Relaxed structures from a DFT study of gaseous AlBr3(OMe2); name: tribromo(dimethyl ether)aluminium

They can include metastable forms and fragments. An ion may have rearranged or come apart. Learned potentials proposed many of the starting structures.

The neutral form of AlBr3(OMe2) (1 Al, 3 Br, 2 C, 6 H and 1 O atoms, singlet), relaxed in ωB97X-D3(BJ):
13
pbc="F F F"
Al -1.076 -0.484 1.259
Br -1.231 -2.529 0.285
Br -2.946 0.78 1.16
Br 0.027 -0.427 3.231
C -0.372 0.684 -1.282
O 0.126 0.375 0.041
C 1.495 -0.091 0.018
H -0.376 -0.231 -1.892
H -1.39 1.07 -1.161
H 0.28 1.451 -1.723
H 1.551 -1.03 -0.552
H 1.797 -0.255 1.059
H 2.116 0.689 -0.443

The cation of AlBr3(OMe2) (1 Al, 3 Br, 2 C, 6 H and 1 O atoms, charge +1, doublet), relaxed in ωB97X-D3(BJ):
13
pbc="F F F"
Al -1.135 -0.364 1.181
Br -0.796 -2.6 1.716
Br -3.131 0.51 0.899
Br 0.027 -0.247 3.191
C -0.333 0.945 -1.308
O 0.015 0.085 -0.173
C 1.407 -0.359 -0.2
H -0.167 0.373 -2.23
H -1.388 1.217 -1.201
H 0.307 1.837 -1.269
H 1.573 -0.915 -1.132
H 1.568 -1.01 0.667
H 2.054 0.527 -0.142

The anion of AlBr3(OMe2) (1 Al, 3 Br, 2 C, 6 H and 1 O atoms, charge -1, doublet), relaxed in ωB97X-D3(BJ):
13
pbc="F F F"
Al -1.889 -1.089 1.952
Br -1.356 -2.271 -0.017
Br -3.447 -2.375 3.149
Br 0.081 -0.966 3.237
C 0.373 0.721 -2.037
O 1.31 1.317 -1.167
C 1.166 0.835 0.159
H -0.666 0.917 -1.712
H 0.529 1.152 -3.039
H 0.502 -0.376 -2.085
H 0.164 1.064 0.567
H 1.926 1.331 0.779
H 1.306 -0.259 0.214

The neutral form of AlBr2(OMe2) (1 Al, 2 Br, 2 C, 6 H and 1 O atoms, doublet), relaxed in ωB97X-D3(BJ):
12
pbc="F F F"
Al -1.444 1.174 0.697
Br -2.392 -0.828 1.353
Br -2.372 2.036 -1.218
C 0.209 -0.397 -1.184
O 0.234 0.431 -0.001
C 1.13 -0.082 1.003
H 1.225 -0.464 -1.576
H -0.446 0.094 -1.899
H -0.178 -1.384 -0.924
H 0.81 -1.081 1.306
H 1.083 0.599 1.852
H 2.14 -0.101 0.59

The cation of AlBr2(OMe2) (1 Al, 2 Br, 2 C, 6 H and 1 O atoms, charge +1, singlet), relaxed in ωB97X-D3(BJ):
12
pbc="F F F"
Al -1.789 0.254 0.429
Br -2.116 0.759 2.528
Br -3.135 -0.023 -1.267
C 0.444 -0.324 -1.34
O -0.04 0.007 0.01
C 1.063 0.112 0.979
H 1.116 0.473 -1.655
H -0.424 -0.383 -1.991
H 0.957 -1.282 -1.282
H 1.566 -0.853 1.013
H 0.628 0.361 1.942
H 1.731 0.9 0.635

The anion of AlBr2(OMe2) (1 Al, 2 Br, 2 C, 6 H and 1 O atoms, charge -1, singlet), relaxed in ωB97X-D3(BJ):
12
pbc="F F F"
Al -1.689 1.502 1.023
Br -2.356 -0.911 1.245
Br -2.566 1.857 -1.274
C 0.268 -0.354 -1.187
O 0.441 0.504 -0.072
C 1.175 -0.116 0.964
H 1.246 -0.626 -1.608
H -0.323 0.192 -1.919
H -0.277 -1.257 -0.891
H 0.682 -1.039 1.289
H 1.201 0.584 1.801
H 2.198 -0.336 0.629
